Relaxed structures: Pmn21 Cu3PSe4(110) on P63mc GaN(10-10)

1 cell of Cu3PSe4(110) on 4 of GaN(10-10), with [001] along [1-210]; the film is strained by +2.4% and +0.1% in the plane and −1.3% along its normal. The learned potential PET-MAD placed the film on the substrate, for up to three pairs of terminations. DFT then relaxed up to 6 Å on each side of the interface, with the rest of the substrate held and the rest of the film rigid, and the same atoms of each slab alone.

The interface (30 Cu, 56 Ga, 56 N, 10 P and 40 Se atoms), relaxed in r2SCAN+rVV10:
192
Lattice="6.3647 0 0 0 10.3655 0 0 0 56" pbc="T T F"
N 0.001 3.224 6.571
N 3.183 3.224 6.571
N 0.001 8.407 6.571
N 3.183 8.407 6.571
Ga 3.181 5.015 6.835
Ga 6.364 5.015 6.835
Ga 3.181 10.198 6.835
Ga 6.364 10.198 6.835
N 1.591 0.658 7.45
N 4.773 0.658 7.45
Ga 1.593 2.605 7.376
Ga 4.775 2.605 7.376
N 1.591 5.841 7.45
N 4.773 5.841 7.45
Ga 1.593 7.788 7.376
Ga 4.775 7.788 7.376
N 1.592 3.223 9.296
N 4.774 3.223 9.296
N 1.592 8.406 9.296
N 4.774 8.406 9.296
Ga 1.59 5.163 9.35
Ga 4.773 5.163 9.35
Ga 1.59 10.346 9.35
Ga 4.773 10.346 9.35
N 3.181 0.646 10.214
N 6.363 0.646 10.214
Ga 0.001 2.606 10.204
Ga 3.184 2.606 10.204
N 3.181 5.829 10.214
N 6.363 5.829 10.214
Ga 0.001 7.788 10.204
Ga 3.184 7.788 10.204
Ga 0 0 12.052
Ga 3.182 0 12.052
N 0 3.23 12.052
N 3.182 3.23 12.052
Ga 0 5.183 12.052
Ga 3.182 5.183 12.052
N 0 8.413 12.052
N 3.182 8.413 12.052
N 1.591 0.639 12.971
N 4.774 0.639 12.971
Ga 1.591 2.591 12.971
Ga 4.774 2.591 12.971
N 1.591 5.822 12.971
N 4.774 5.822 12.971
Ga 1.591 7.774 12.971
Ga 4.774 7.774 12.971
Ga 1.591 0 14.808
Ga 4.774 0 14.808
N 1.591 3.23 14.808
N 4.774 3.23 14.808
Ga 1.591 5.183 14.808
Ga 4.774 5.183 14.808
N 1.591 8.413 14.808
N 4.774 8.413 14.808
N 0 0.639 15.727
N 3.182 0.639 15.727
Ga 0 2.591 15.727
Ga 3.182 2.591 15.727
N 0 5.822 15.727
N 3.182 5.822 15.727
Ga 0 7.774 15.727
Ga 3.182 7.774 15.727
Ga 0 0 17.564
Ga 3.182 0 17.564
N 0 3.23 17.564
N 3.182 3.23 17.564
Ga 0 5.183 17.564
Ga 3.182 5.183 17.564
N 0 8.413 17.564
N 3.182 8.413 17.564
N 1.591 0.639 18.483
N 4.774 0.639 18.483
Ga 1.591 2.591 18.483
Ga 4.774 2.591 18.483
N 1.591 5.822 18.483
N 4.774 5.822 18.483
Ga 1.591 7.774 18.483
Ga 4.774 7.774 18.483
Ga 1.587 0.015 20.337
Ga 4.771 0.001 20.327
N 1.59 3.221 20.34
N 4.772 3.234 20.32
Ga 1.587 5.175 20.309
Ga 4.773 5.186 20.302
N 1.585 8.425 20.31
N 4.765 8.414 20.325
N 6.348 0.631 21.247
Ga 3.194 2.563 21.226
Ga 6.35 2.566 21.23
N 3.179 5.828 21.189
N 6.363 5.824 21.198
Ga 0.002 7.774 21.205
Ga 3.163 7.776 21.21
N 3.192 0.626 21.25
Ga 3.213 5.173 23.018
Ga 6.332 5.171 23.039
N 3.237 3.231 23.084
N 6.31 3.232 23.093
N 0.04 8.454 23.053
N 3.113 8.454 23.079
Ga 0.035 0.052 23.151
Ga 3.136 0.057 23.157
N 4.769 5.946 23.807
Ga 4.765 7.826 23.779
N 1.584 0.76 23.934
Ga 1.592 2.593 23.863
N 1.597 5.684 23.862
Ga 1.576 7.639 23.909
Ga 4.775 2.519 24.018
N 4.772 0.607 24.083
Cu 1.625 4.813 25.614
Cu 4.685 6.357 25.723
Cu 4.711 9.902 25.657
Se 4.39 4.005 26.181
Se 1.049 7.179 26.231
Se 1.465 0.093 27.137
Se 4.438 8.193 27.224
P 2.143 8.498 27.62
Se 1.354 3.758 27.752
P 5.424 3.525 28.113
Se 4.771 1.451 28.501
Cu 2.419 1.751 28.545
Cu 5.552 7.413 29.314
Se 1.585 7.433 29.529
Cu 2.286 5.042 29.618
Se 4.692 5.145 29.565
Cu 5.519 0.88 30.699
Se 1.55 0.976 30.652
Se 4.749 8.966 30.978
Cu 2.373 9.089 31.023
Cu 5.531 4.549 31.77
Se 1.539 4.479 31.889
P 2.301 2.358 32.272
Se 4.57 2.418 32.28
Se 1.391 8.193 33.001
P 5.486 8.254 33.017
Se 4.727 6.133 33.402
Cu 2.355 6.065 33.516
Cu 5.551 1.523 34.251
Se 1.563 1.64 34.306
Cu 2.28 9.699 34.636
Se 4.689 9.676 34.587
Se 1.508 5.398 35.645
Cu 5.467 5.364 35.603
Se 4.749 3.061 35.926
Cu 2.373 3.185 35.97
Cu 5.531 9.01 36.718
Se 1.539 8.94 36.836
P 2.301 6.819 37.219
Se 4.57 6.88 37.227
Se 1.391 2.289 37.948
P 5.486 2.35 37.965
Se 4.727 0.228 38.349
Cu 2.355 0.161 38.463
Cu 5.551 5.984 39.198
Se 1.563 6.102 39.254
Se 4.689 3.771 39.535
Cu 2.28 3.795 39.583
Cu 5.467 9.825 40.551
Se 1.508 9.859 40.592
Se 4.749 7.522 40.873
Cu 2.373 7.646 40.917
Cu 5.531 3.105 41.665
Se 1.539 3.035 41.783
P 2.301 0.914 42.167
Se 4.57 0.975 42.174
Se 1.391 6.75 42.895
P 5.486 6.811 42.912
Se 4.727 4.689 43.296
Cu 2.355 4.622 43.41
Cu 5.551 0.079 44.146
Se 1.563 0.197 44.201
Se 4.689 8.232 44.482
Cu 2.293 8.28 44.548
Se 1.549 3.798 45.498
Cu 5.509 3.896 45.551
Se 4.769 1.578 45.845
Cu 2.373 1.568 46.089
Se 1.368 7.344 46.586
Cu 5.344 7.664 46.662
P 2.268 5.292 47.047
Se 4.529 5.472 47.096
Cu 2.647 9.096 47.362
P 5.493 0.81 47.872
Se 1.406 0.613 48.095
Cu 5.723 3.989 48.426
Se 4.726 9.14 48.378
Cu 2.566 2.582 48.626
Se 1.523 4.655 49.04
Se 4.731 2.153 49.476

The strained slab of Pmn21 Cu3PSe4(110) alone (30 Cu, 10 P and 40 Se atoms), relaxed in r2SCAN+rVV10:
80
Lattice="6.3647 0 0 0 10.3655 0 0 0 38.4" pbc="T T F"
Se 1.52 6.973 7.314
Se 4.678 4.502 7.736
Cu 5.716 6.588 8.138
Cu 2.504 5.111 8.339
Se 1.503 0.002 8.445
Se 4.543 8.51 8.725
P 2.248 8.314 8.937
Cu 5.768 0.035 9.419
Se 1.309 3.669 9.692
P 5.404 3.858 9.734
Cu 2.092 1.468 10.181
Se 4.497 1.796 10.173
Cu 5.52 7.567 10.711
Se 1.535 7.556 10.971
Cu 2.28 5.225 11.247
Se 4.681 5.348 11.289
Cu 5.396 0.885 12.217
Se 1.435 0.896 12.356
Se 4.725 8.961 12.579
Cu 2.349 9.085 12.624
Cu 5.506 4.544 13.371
Se 1.514 4.474 13.49
P 2.276 2.353 13.873
Se 4.546 2.414 13.881
Se 1.367 8.188 14.602
P 5.462 8.249 14.618
Se 4.702 6.128 15.003
Cu 2.331 6.06 15.117
Cu 5.526 1.518 15.852
Se 1.539 1.636 15.907
Cu 2.256 9.694 16.237
Se 4.665 9.671 16.188
Se 1.484 5.394 17.246
Cu 5.443 5.359 17.204
Se 4.725 3.056 17.526
Cu 2.349 3.18 17.571
Cu 5.506 9.005 18.319
Se 1.514 8.935 18.437
P 2.276 6.814 18.82
Se 4.546 6.875 18.828
Se 1.367 2.284 19.549
P 5.462 2.345 19.566
Se 4.702 0.224 19.95
Cu 2.331 0.156 20.064
Cu 5.526 5.979 20.799
Se 1.539 6.097 20.855
Se 4.665 3.767 21.136
Cu 2.256 3.79 21.184
Cu 5.443 9.82 22.152
Se 1.484 9.854 22.193
Se 4.725 7.517 22.474
Cu 2.349 7.641 22.518
Cu 5.506 3.101 23.266
Se 1.514 3.03 23.384
P 2.276 0.91 23.767
Se 4.546 0.97 23.775
Se 1.367 6.745 24.496
P 5.462 6.806 24.513
Se 4.702 4.684 24.897
Cu 2.331 4.617 25.011
Cu 5.526 0.075 25.747
Se 1.539 0.192 25.802
Se 4.665 8.228 26.083
Cu 2.269 8.276 26.149
Se 1.525 3.793 27.099
Cu 5.485 3.891 27.152
Se 4.744 1.574 27.446
Cu 2.349 1.563 27.69
Se 1.344 7.339 28.187
Cu 5.319 7.659 28.262
P 2.243 5.288 28.648
Se 4.505 5.467 28.697
Cu 2.623 9.091 28.963
P 5.468 0.806 29.473
Se 1.382 0.609 29.696
Cu 5.699 3.984 30.026
Se 4.701 9.135 29.979
Cu 2.541 2.577 30.227
Se 1.499 4.65 30.641
Se 4.707 2.148 31.077
